Relaxed structures: Pnma GeSe(100) on F-43m BeTe(110)

8 cells of GeSe(100) on 6 of BeTe(110), with [031] along [1-1-4]; the film is strained by +1.1% and −3.4% in the plane and +0.6% along its normal. The learned potential PET-MAD placed the film on the substrate, for up to three pairs of terminations. DFT then relaxed up to 6 Å on each side of the interface, with the rest of the substrate held and the rest of the film rigid, and the same atoms of each slab alone.

The interface (60 Be, 80 Ge, 80 Se and 60 Te atoms), relaxed in r2SCAN+rVV10:
280
Lattice="3.9915 11.2897 0 -11.9745 0 0 0 0 60.48" pbc="T T F"
Te -7.978 1.301 7.086
Te -3.986 1.301 7.086
Te 0.005 1.301 7.086
Te -7.978 6.946 7.086
Te -3.986 6.946 7.086
Te 0.005 6.946 7.086
Be -9.974 2.413 7.727
Be -5.982 2.413 7.727
Be -1.991 2.413 7.727
Be -5.982 8.058 7.727
Be -1.991 8.058 7.727
Be 2.001 8.058 7.727
Be -7.981 0.013 9.167
Be -3.989 0.013 9.167
Be 0.002 0.013 9.167
Te -9.976 4.237 9.25
Te -5.985 4.237 9.25
Te -1.993 4.237 9.25
Be -7.981 5.658 9.167
Be -3.989 5.658 9.167
Be 0.002 5.658 9.167
Te -5.985 9.882 9.25
Te -1.993 9.882 9.25
Te 1.998 9.882 9.25
Te -7.981 1.399 11.214
Te -3.99 1.399 11.214
Te 0.002 1.399 11.214
Be -9.977 2.812 11.241
Be -5.985 2.812 11.241
Be -1.994 2.812 11.241
Te -7.981 7.044 11.214
Te -3.99 7.044 11.214
Te 0.002 7.044 11.214
Be -5.985 8.457 11.241
Be -1.994 8.457 11.241
Be 1.998 8.457 11.241
Be -7.983 0 13.211
Be -3.992 0 13.211
Be 0 0 13.211
Te -9.979 4.234 13.211
Te -5.987 4.234 13.211
Te -1.996 4.234 13.211
Be -7.983 5.645 13.211
Be -3.992 5.645 13.211
Be 0 5.645 13.211
Te -5.987 9.879 13.211
Te -1.996 9.879 13.211
Te 1.996 9.879 13.211
Te -7.983 1.411 15.206
Te -3.992 1.411 15.206
Te 0 1.411 15.206
Be -9.979 2.822 15.206
Be -5.987 2.822 15.206
Be -1.996 2.822 15.206
Te -7.983 7.056 15.206
Te -3.992 7.056 15.206
Te 0 7.056 15.206
Be -5.987 8.467 15.206
Be -1.996 8.467 15.206
Be 1.996 8.467 15.206
Be -7.983 0 17.202
Be -3.992 0 17.202
Be 0 0 17.202
Te -9.979 4.234 17.202
Te -5.987 4.234 17.202
Te -1.996 4.234 17.202
Be -7.983 5.645 17.202
Be -3.992 5.645 17.202
Be 0 5.645 17.202
Te -5.987 9.879 17.202
Te -1.996 9.879 17.202
Te 1.996 9.879 17.202
Te -7.983 1.411 19.198
Te -3.992 1.411 19.198
Te 0 1.411 19.198
Be -9.979 2.822 19.198
Be -5.987 2.822 19.198
Be -1.996 2.822 19.198
Te -7.983 7.056 19.198
Te -3.992 7.056 19.198
Te 0 7.056 19.198
Be -5.987 8.467 19.198
Be -1.996 8.467 19.198
Be 1.996 8.467 19.198
Te -9.981 4.226 21.198
Te -5.99 4.226 21.197
Te -1.996 4.226 21.196
Be -7.986 5.641 21.178
Be -3.992 5.639 21.178
Be -0.002 5.642 21.177
Te -5.988 9.868 21.199
Te -1.999 9.872 21.198
Te 1.994 9.873 21.193
Be -7.983 11.284 21.177
Be -3.995 11.286 21.181
Be -0.001 11.285 21.176
Te -7.99 1.428 23.181
Te -3.992 1.429 23.171
Te -0.002 1.422 23.175
Be -9.987 2.839 23.235
Be -5.992 2.831 23.224
Be -1.993 2.836 23.228
Te -7.989 7.072 23.176
Te -3.992 7.064 23.181
Te -0.003 7.075 23.172
Be -5.987 8.474 23.231
Be -2.002 8.479 23.229
Be 1.992 8.486 23.225
Be -8.003 5.281 24.73
Be -3.98 5.279 24.746
Be 0 5.281 24.72
Be -7.988 10.918 24.73
Be 0.001 10.919 24.711
Be -3.999 10.942 24.755
Te -9.991 4.13 25.316
Te -5.997 4.147 25.29
Te -1.985 4.132 25.302
Te -5.987 9.777 25.302
Te -2.001 9.793 25.297
Te 1.988 9.776 25.303
Ge -8.552 0.545 28.512
Ge -3.576 6.181 28.536
Ge -2.557 0.544 28.586
Ge -0.106 3.333 28.556
Ge -9.537 6.202 28.564
Ge -7.07 8.953 28.631
Ge -1.056 8.984 28.587
Se -11.087 0.223 28.706
Se -5.093 0.246 28.735
Ge -6.019 3.319 28.652
Se -0.106 5.882 28.687
Se -8.585 3.072 28.766
Se -2.653 3.071 28.847
Se -6.098 5.879 28.759
Se -3.622 8.711 28.758
Se 2.353 8.721 28.87
Se -8.101 0.24 30.989
Se 0.384 3.069 31.034
Se -9.099 5.878 31.038
Se -3.11 5.897 31.013
Se -2.11 0.247 31.062
Se -6.599 8.715 31.108
Se -0.639 8.711 31.087
Ge -11.531 0.538 31.221
Ge -5.56 0.53 31.249
Se -5.62 3.066 31.151
Ge -0.567 6.181 31.211
Ge -9.046 3.351 31.266
Ge -3.071 3.372 31.34
Ge -6.55 6.178 31.264
Ge -4.05 9.004 31.264
Ge 1.904 9.011 31.354
Ge -9.55 1.276 34.054
Ge -3.563 1.276 34.054
Ge -7.056 4.099 34.054
Ge -1.068 4.099 34.054
Ge -4.561 6.921 34.054
Ge 1.426 6.921 34.054
Ge -8.054 9.744 34.054
Ge -2.066 9.744 34.054
Se -7.012 1.589 34.323
Se -1.024 1.589 34.323
Se -4.517 4.411 34.323
Se 1.47 4.411 34.323
Se -8.009 7.234 34.323
Se -2.022 7.234 34.323
Se -5.515 10.056 34.323
Se 0.473 10.056 34.323
Se -10.002 1.594 36.566
Se -4.014 1.594 36.566
Se -7.507 4.416 36.566
Se -1.52 4.416 36.566
Se -5.012 7.239 36.566
Se 0.975 7.239 36.566
Se -2.518 10.061 36.566
Se 3.47 10.061 36.566
Ge -6.55 1.281 36.835
Ge -0.562 1.281 36.835
Ge -10.042 4.104 36.835
Ge -4.055 4.104 36.835
Ge -7.548 6.926 36.835
Ge -1.56 6.926 36.835
Ge -5.053 9.749 36.835
Ge 0.934 9.749 36.835
Ge -8.604 0.512 39.542
Ge -2.617 0.512 39.542
Ge -6.109 3.334 39.542
Ge -0.122 3.334 39.542
Ge -9.602 6.157 39.542
Ge -3.615 6.157 39.542
Ge -7.107 8.979 39.542
Ge -1.12 8.979 39.542
Se -11.145 0.196 39.815
Se -5.157 0.196 39.815
Se -8.65 3.019 39.815
Se -2.663 3.019 39.815
Se -6.155 5.841 39.815
Se -0.168 5.841 39.815
Se -3.661 8.664 39.815
Se 2.327 8.664 39.815
Se -8.157 0.195 42.051
Se -2.17 0.195 42.051
Se -5.662 3.017 42.051
Se 0.325 3.017 42.051
Se -9.155 5.84 42.051
Se -3.167 5.84 42.051
Se -6.66 8.662 42.051
Se -0.673 8.662 42.051
Ge -11.605 0.509 42.323
Ge -5.618 0.509 42.323
Ge -9.111 3.331 42.323
Ge -3.123 3.331 42.323
Ge -6.616 6.154 42.323
Ge -0.628 6.154 42.323
Ge -4.121 8.976 42.323
Ge 1.866 8.976 42.323
Ge -9.55 1.276 45.028
Ge -3.563 1.276 45.028
Ge -7.056 4.099 45.028
Ge -1.068 4.099 45.028
Ge -4.561 6.921 45.028
Ge 1.426 6.921 45.028
Ge -8.054 9.744 45.028
Ge -2.066 9.744 45.028
Se -7.012 1.589 45.297
Se -1.024 1.589 45.297
Se -4.517 4.411 45.297
Se 1.47 4.411 45.297
Se -8.009 7.234 45.297
Se -2.022 7.234 45.297
Se -5.515 10.056 45.297
Se 0.473 10.056 45.297
Se -10.002 1.594 47.54
Se -4.014 1.594 47.54
Se -7.507 4.416 47.54
Se -1.52 4.416 47.54
Se -5.012 7.239 47.54
Se 0.975 7.239 47.54
Se -2.518 10.061 47.54
Se 3.47 10.061 47.54
Ge -6.55 1.281 47.809
Ge -0.562 1.281 47.809
Ge -10.042 4.104 47.809
Ge -4.055 4.104 47.809
Ge -7.548 6.926 47.809
Ge -1.56 6.926 47.809
Ge -5.053 9.749 47.809
Ge 0.934 9.749 47.809
Ge -8.554 0.57 50.644
Ge -2.567 0.57 50.644
Ge -6.059 3.393 50.644
Ge -0.072 3.393 50.644
Ge -9.552 6.215 50.644
Ge -3.565 6.215 50.644
Ge -7.057 9.037 50.644
Ge -1.07 9.037 50.644
Se -11.11 0.272 50.848
Se -5.123 0.272 50.848
Se -8.615 3.095 50.848
Se -2.628 3.095 50.848
Se -6.121 5.917 50.848
Se -0.134 5.917 50.848
Se -3.626 8.739 50.848
Se 2.361 8.739 50.848
Se -8.105 0.267 53.126
Se -2.118 0.267 53.126
Se -5.611 3.089 53.126
Se 0.377 3.089 53.126
Se -9.103 5.911 53.126
Se -3.116 5.911 53.126
Se -6.609 8.734 53.126
Se -0.621 8.734 53.126
Ge -11.547 0.559 53.331
Ge -5.56 0.559 53.331
Ge -9.053 3.382 53.331
Ge -3.065 3.382 53.331
Ge -6.558 6.204 53.331
Ge -0.571 6.204 53.331
Ge -4.063 9.027 53.331
Ge 1.924 9.027 53.331

The strained slab of Pnma GeSe(100) alone (80 Ge and 80 Se atoms), relaxed in r2SCAN+rVV10:
160
Lattice="3.9915 11.2897 0 -11.9745 0 0 0 0 38.4" pbc="T T F"
Ge -8.496 0.582 6.833
Ge -2.511 0.583 6.838
Ge -6.004 3.404 6.837
Ge -0.015 3.405 6.834
Ge -9.495 6.226 6.835
Ge -3.508 6.229 6.836
Ge -1.012 9.05 6.835
Ge -7 9.051 6.836
Se -11.037 0.296 7.023
Se -5.051 0.294 7.024
Se -8.544 3.117 7.024
Se -2.555 3.118 7.024
Se -6.049 5.939 7.023
Se -0.062 5.94 7.022
Se -3.553 8.764 7.023
Se 2.434 8.761 7.024
Se -8.051 0.299 9.311
Se -2.066 0.298 9.315
Se -5.558 3.119 9.314
Se 0.43 3.121 9.312
Se -9.05 5.943 9.313
Se -3.062 5.943 9.313
Se -6.556 8.765 9.313
Se -0.568 8.765 9.312
Ge -11.495 0.59 9.519
Ge -5.507 0.588 9.52
Ge -9 3.412 9.519
Ge -3.013 3.412 9.519
Ge -6.505 6.233 9.518
Ge -0.517 6.234 9.519
Ge -4.011 9.057 9.518
Ge 1.976 9.057 9.52
Ge -9.482 1.309 12.331
Ge -3.494 1.309 12.331
Ge -6.987 4.132 12.331
Ge -1 4.132 12.331
Ge -4.492 6.954 12.331
Ge 1.495 6.954 12.331
Ge -7.985 9.776 12.331
Ge -1.998 9.776 12.331
Se -6.943 1.622 12.6
Se -0.955 1.622 12.6
Se -4.448 4.444 12.6
Se 1.539 4.444 12.6
Se -7.941 7.266 12.6
Se -1.953 7.266 12.6
Se -5.446 10.089 12.6
Se 0.541 10.089 12.6
Se -9.933 1.627 14.842
Se -3.946 1.627 14.842
Se -7.438 4.449 14.842
Se -1.451 4.449 14.842
Se -4.944 7.271 14.842
Se 1.044 7.271 14.842
Se -2.449 10.094 14.842
Se 3.538 10.094 14.842
Ge -6.481 1.314 15.112
Ge -0.494 1.314 15.112
Ge -9.974 4.136 15.112
Ge -3.986 4.136 15.112
Ge -7.479 6.959 15.112
Ge -1.492 6.959 15.112
Ge -4.984 9.781 15.112
Ge 1.003 9.781 15.112
Ge -8.535 0.545 17.819
Ge -2.548 0.545 17.819
Ge -6.041 3.367 17.819
Ge -0.053 3.367 17.819
Ge -9.533 6.19 17.819
Ge -3.546 6.19 17.819
Ge -7.039 9.012 17.819
Ge -1.051 9.012 17.819
Se -11.076 0.229 18.092
Se -5.089 0.229 18.092
Se -8.581 3.051 18.092
Se -2.594 3.051 18.092
Se -6.087 5.874 18.092
Se -0.099 5.874 18.092
Se -3.592 8.696 18.092
Se 2.395 8.696 18.092
Se -8.088 0.228 20.328
Se -2.101 0.228 20.328
Se -5.593 3.05 20.328
Se 0.394 3.05 20.328
Se -9.086 5.872 20.328
Se -3.099 5.872 20.328
Se -6.591 8.695 20.328
Se -0.604 8.695 20.328
Ge -11.537 0.541 20.6
Ge -5.549 0.541 20.6
Ge -9.042 3.364 20.6
Ge -3.055 3.364 20.6
Ge -6.547 6.186 20.6
Ge -0.56 6.186 20.6
Ge -4.052 9.009 20.6
Ge 1.935 9.009 20.6
Ge -9.482 1.309 23.305
Ge -3.494 1.309 23.305
Ge -6.987 4.132 23.305
Ge -1 4.132 23.305
Ge -4.492 6.954 23.305
Ge 1.495 6.954 23.305
Ge -7.985 9.776 23.305
Ge -1.998 9.776 23.305
Se -6.943 1.622 23.574
Se -0.955 1.622 23.574
Se -4.448 4.444 23.574
Se 1.539 4.444 23.574
Se -7.941 7.266 23.574
Se -1.953 7.266 23.574
Se -5.446 10.089 23.574
Se 0.541 10.089 23.574
Se -9.933 1.627 25.816
Se -3.946 1.627 25.816
Se -7.438 4.449 25.816
Se -1.451 4.449 25.816
Se -4.944 7.271 25.816
Se 1.044 7.271 25.816
Se -2.449 10.094 25.816
Se 3.538 10.094 25.816
Ge -6.481 1.314 26.086
Ge -0.494 1.314 26.086
Ge -9.974 4.136 26.086
Ge -3.986 4.136 26.086
Ge -7.479 6.959 26.086
Ge -1.492 6.959 26.086
Ge -4.984 9.781 26.086
Ge 1.003 9.781 26.086
Ge -8.485 0.603 28.92
Ge -2.498 0.603 28.92
Ge -5.991 3.425 28.92
Ge -0.003 3.425 28.92
Ge -9.483 6.248 28.92
Ge -3.496 6.248 28.92
Ge -6.988 9.07 28.92
Ge -1.001 9.07 28.92
Se -11.041 0.305 29.125
Se -5.054 0.305 29.125
Se -8.547 3.127 29.125
Se -2.559 3.127 29.125
Se -6.052 5.95 29.125
Se -0.065 5.95 29.125
Se -3.557 8.772 29.125
Se 2.43 8.772 29.125
Se -8.037 0.299 31.403
Se -2.05 0.299 31.403
Se -5.542 3.122 31.403
Se 0.445 3.122 31.403
Se -9.035 5.944 31.403
Se -3.047 5.944 31.403
Se -6.54 8.767 31.403
Se -0.553 8.767 31.403
Ge -11.479 0.592 31.608
Ge -5.491 0.592 31.608
Ge -8.984 3.414 31.608
Ge -2.997 3.414 31.608
Ge -6.489 6.237 31.608
Ge -0.502 6.237 31.608
Ge -3.994 9.059 31.608
Ge 1.993 9.059 31.608
